Relaxed crystal structures

BaAl2Si2 (Pnma), relaxed in r2SCAN+rVV10:
{"group": "Pnma", "cell": {"a": 10.107, "b": 4.226, "c": 10.878}, "sites": [["Ba", "4c", 0.2475, 0.25, 0.3249], ["Al", "4c", 0.0411, 0.25, 0.6177], ["Al", "4c", 0.1002, 0.25, 0.0471], ["Si", "4c", 0.4767, 0.25, 0.6564], ["Si", "4c", 0.3537, 0.25, 0.041]]}

BaLa2Cu2ZnSb4 (I-42d), relaxed in r2SCAN+rVV10:
{"group": "I-42d", "cell": {"a": 10.098, "c": 9.933}, "sites": [["Ba", "4a", 0, 0, 0], ["La", "8d", 0.3656, 0.25, 0.125], ["Zn", "4b", 0, 0, 0.5], ["Cu", "8d", 0.8734, 0.25, 0.125], ["Sb", "16e", 0.079, 0.3272, 0.95]]}

BaLa2Au2ZnSb4 (I-42d), relaxed in r2SCAN+rVV10:
{"group": "I-42d", "cell": {"a": 10.344, "c": 10.098}, "sites": [["Ba", "4a", 0, 0, 0], ["La", "8d", 0.3714, 0.25, 0.125], ["Zn", "4b", 0, 0, 0.5], ["Au", "8d", 0.8738, 0.25, 0.125], ["Sb", "16e", 0.081, 0.3372, 0.9487]]}

Ba2AgAsTe (P63/mmc), relaxed in r2SCAN+rVV10:
{"group": "P6_3/mmc", "cell": {"a": 4.706, "c": 17.275}, "sites": [["Ba", "4f", "1/3", "2/3", 0.1228], ["Te", "2a", 0, 0, 0], ["Ag", "2b", 0, 0, 0.25], ["As", "2d", "1/3", "2/3", 0.75]]}

BaLaThCu3Sb4 (I212121), relaxed in r2SCAN+rVV10:
{"group": "I2_12_12_1", "cell": {"a": 9.898, "b": 9.929, "c": 9.917}, "sites": [["Ba", "4a", 0.3771, 0, 0.25], ["La", "4b", 0.25, 0.3704, 0], ["Th", "4c", 0, 0.25, 0.377], ["Cu", "4a", 0.8737, 0, 0.25], ["Cu", "4b", 0.25, 0.8743, 0], ["Cu", "4c", 0, 0.25, 0.8765], ["Sb", "8d", 0.0725, 0.0793, 0.083], ["Sb", "8d", 0.3238, 0.3293, 0.3315]]}

Ba3Th3Cu6Sb8 (R3), relaxed in r2SCAN+rVV10:
{"group": "R3", "cell": {"a": 14.075, "c": 8.672}, "sites": [["Ba", "9b", 0.8336, 0.0388, 0.4167], ["Th", "9b", 0.166, 0.4556, 0.5824], ["Cu", "9b", 0.493, 0.8697, 0.7366], ["Cu", "9b", 0.8392, 0.2929, 0.931], ["Sb", "3a", 0, 0, 0.1437], ["Sb", "3a", 0, 0, 0.6751], ["Sb", "9b", 0.8917, 0.2755, 0.6152], ["Sb", "9b", 0.0533, 0.601, 0.448]]}

Ba3Th3Au6Sb8 (R3), relaxed in r2SCAN+rVV10:
{"group": "R3", "cell": {"a": 14.544, "c": 8.927}, "sites": [["Ba", "9b", 0.8345, 0.0404, 0.4167], ["Th", "9b", 0.1662, 0.4572, 0.5814], ["Au", "9b", 0.4912, 0.8661, 0.7308], ["Au", "9b", 0.8422, 0.2908, 0.934], ["Sb", "3a", 0, 0, 0.1622], ["Sb", "3a", 0, 0, 0.6826], ["Sb", "9b", 0.891, 0.2816, 0.6076], ["Sb", "9b", 0.0542, 0.6107, 0.4422]]}

BaLaThCu3Sb4 (Cc), relaxed in r2SCAN+rVV10:
{"group": "Cc", "cell": {"a": 9.954, "b": 14.048, "c": 8.599, "beta": 125.54}, "sites": [["Ba", "4a", 0.9375, 0.1898, 0.375], ["Th", "4a", 0.3105, 0.0635, 0.1233], ["La", "4a", 0.7527, 0.8743, 0.2561], ["Cu", "4a", 0.1774, 0.4379, 0.8735], ["Cu", "4a", 0.5719, 0.3141, 0.626], ["Cu", "4a", 0.2532, 0.8855, 0.2553], ["Sb", "4a", 0.0031, 0.0012, 0.16], ["Sb", "4a", 0.5914, 0.2508, 0.3491], ["Sb", "4a", 0.8349, 0.6671, 0.4977], ["Sb", "4a", 0.5749, 0.0733, 0]]}

BaLaThCu3Bi4 (Cc), relaxed in r2SCAN+rVV10:
{"group": "Cc", "cell": {"a": 10.137, "b": 14.309, "c": 8.762, "beta": 125.52}, "sites": [["Ba", "4a", 0.9375, 0.1895, 0.375], ["Th", "4a", 0.31, 0.063, 0.1237], ["La", "4a", 0.7517, 0.874, 0.2545], ["Cu", "4a", 0.174, 0.4381, 0.8721], ["Cu", "4a", 0.5732, 0.3148, 0.6249], ["Cu", "4a", 0.2531, 0.8873, 0.2569], ["Bi", "4a", -0.0001, 0.0013, 0.1619], ["Bi", "4a", 0.5877, 0.2513, 0.3432], ["Bi", "4a", 0.8364, 0.666, 0.4991], ["Bi", "4a", 0.5775, 0.0764, 0.0011]]}

BaLaThCu3Bi3Sb (Cc), relaxed in r2SCAN+rVV10:
{"group": "Cc", "cell": {"a": 10.092, "b": 14.284, "c": 8.705, "beta": 125.53}, "sites": [["Ba", "4a", 0.9375, 0.1897, 0.375], ["Th", "4a", 0.3121, 0.0631, 0.1245], ["La", "4a", 0.7505, 0.8746, 0.2551], ["Cu", "4a", 0.1723, 0.4404, 0.8687], ["Cu", "4a", 0.5732, 0.3151, 0.6249], ["Cu", "4a", 0.26, 0.8878, 0.2605], ["Bi", "4a", 0.0016, 0.0008, 0.1631], ["Bi", "4a", 0.5885, 0.2513, 0.3432], ["Bi", "4a", 0.837, 0.6665, 0.4992], ["Sb", "4a", 0.5755, 0.0729, 0.0014]]}

BaLaThAu3Bi4 (Cc), relaxed in r2SCAN:
{"group": "Cc", "cell": {"a": 10.534, "b": 14.804, "c": 9.103, "beta": 125.61}, "sites": [["Ba", "4a", 0.9375, 0.1885, 0.375], ["Th", "4a", 0.3093, 0.0627, 0.1248], ["La", "4a", 0.7476, 0.8735, 0.2486], ["Au", "4a", 0.1657, 0.4398, 0.8669], ["Au", "4a", 0.5732, 0.3167, 0.6195], ["Au", "4a", 0.2545, 0.8921, 0.2633], ["Bi", "4a", -0.0089, 0.0006, 0.1677], ["Bi", "4a", 0.5757, 0.2513, 0.3267], ["Bi", "4a", 0.8397, 0.6611, 0.5014], ["Bi", "4a", 0.5861, 0.0852, 0.0037]]}

BaLaThCu2AuBi4 (Cc), relaxed in r2SCAN+rVV10:
{"group": "Cc", "cell": {"a": 10.319, "b": 14.411, "c": 8.87, "beta": 125.74}, "sites": [["Ba", "4a", 0.9375, 0.1909, 0.375], ["Th", "4a", 0.3111, 0.0656, 0.1255], ["La", "4a", 0.7487, 0.8732, 0.249], ["Cu", "4a", 0.1706, 0.4381, 0.8656], ["Cu", "4a", 0.5701, 0.316, 0.6207], ["Au", "4a", 0.2522, 0.8905, 0.2577], ["Bi", "4a", -0.0154, 0.0048, 0.1543], ["Bi", "4a", 0.5815, 0.2485, 0.3415], ["Bi", "4a", 0.8367, 0.6669, 0.4909], ["Bi", "4a", 0.5897, 0.076, 0.006]]}

BaLaThCu2AuBi4 (Cc), relaxed in r2SCAN:
{"group": "Cc", "cell": {"a": 10.277, "b": 14.592, "c": 8.917, "beta": 125.49}, "sites": [["Ba", "4a", 0.9375, 0.1881, 0.375], ["Th", "4a", 0.312, 0.0605, 0.1259], ["La", "4a", 0.75, 0.874, 0.2517], ["Cu", "4a", 0.1727, 0.4392, 0.873], ["Au", "4a", 0.5749, 0.3164, 0.6219], ["Cu", "4a", 0.2539, 0.8879, 0.261], ["Bi", "4a", -0.0019, -0.005, 0.1665], ["Bi", "4a", 0.5845, 0.2464, 0.3304], ["Bi", "4a", 0.8383, 0.6604, 0.5108], ["Bi", "4a", 0.5771, 0.0762, 0.0021]]}

BaLaThCuAu2Bi4 (Cc), relaxed in r2SCAN+rVV10:
{"group": "Cc", "cell": {"a": 10.276, "b": 14.661, "c": 8.948, "beta": 125.22}, "sites": [["Ba", "4a", 0.9375, 0.1864, 0.375], ["Th", "4a", 0.3106, 0.0599, 0.1254], ["La", "4a", 0.753, 0.8749, 0.258], ["Au", "4a", 0.1721, 0.4386, 0.8778], ["Au", "4a", 0.579, 0.3144, 0.6275], ["Cu", "4a", 0.2548, 0.8869, 0.2613], ["Bi", "4a", 0.0085, -0.003, 0.1776], ["Bi", "4a", 0.5829, 0.2551, 0.3285], ["Bi", "4a", 0.8411, 0.6601, 0.5133], ["Bi", "4a", 0.5735, 0.0856, -0.0008]]}

BaLaThCu3Sb4 (R3m), relaxed in r2SCAN+rVV10:
{"group": "R3m", "cell": {"a": 4.477, "c": 46.738}, "sites": [["Ba", "3a", 0, 0, 0], ["La", "3a", 0, 0, 0.1001], ["Th", "3a", 0, 0, 0.2459], ["Cu", "3a", 0, 0, 0.391], ["Cu", "3a", 0, 0, 0.8138], ["Cu", "3a", 0, 0, 0.5319], ["Sb", "3a", 0, 0, 0.7196], ["Sb", "3a", 0, 0, 0.4734], ["Sb", "3a", 0, 0, 0.8724], ["Sb", "3a", 0, 0, 0.6188]]}

BaLaThCu3Sb4 (P1), relaxed in r2SCAN+rVV10:
{"group": "P1", "cell": {"a": 8.615, "b": 8.564, "c": 8.584, "alpha": 109.42, "beta": 109.5, "gamma": 109.28}, "sites": [["Ba", "1a", 0.25, 0.625, 0.375], ["Ba", "1a", 0.3728, 0.2451, 0.613], ["La", "1a", 0.1263, 0.7442, 0.8681], ["La", "1a", 0.6228, 0.3735, 0.2464], ["Th", "1a", 0.7487, 0.8687, 0.1185], ["Th", "1a", 0.8728, 0.1243, 0.7437], ["Cu", "1a", 0.2404, 0.1166, 0.8662], ["Cu", "1a", 0.868, 0.2347, 0.1155], ["Cu", "1a", 0.1088, 0.8662, 0.226], ["Cu", "1a", 0.7589, 0.3778, 0.6254], ["Cu", "1a", 0.6314, 0.7569, 0.3704], ["Cu", "1a", 0.3869, 0.6332, 0.7646], ["Sb", "1a", 0.1475, 0.1462, 0.1396], ["Sb", "1a", 0.6686, 0.6662, 0.6597], ["Sb", "1a", 0.5082, 0.0006, 0.3341], ["Sb", "1a", 0.3436, 0.4977, -0.0034], ["Sb", "1a", -0.0077, 0.3355, 0.4963], ["Sb", "1a", 0.5058, 0.0001, 0.8473], ["Sb", "1a", 0.8409, 0.4953, -0.008], ["Sb", "1a", -0.0105, 0.8393, 0.4916]]}
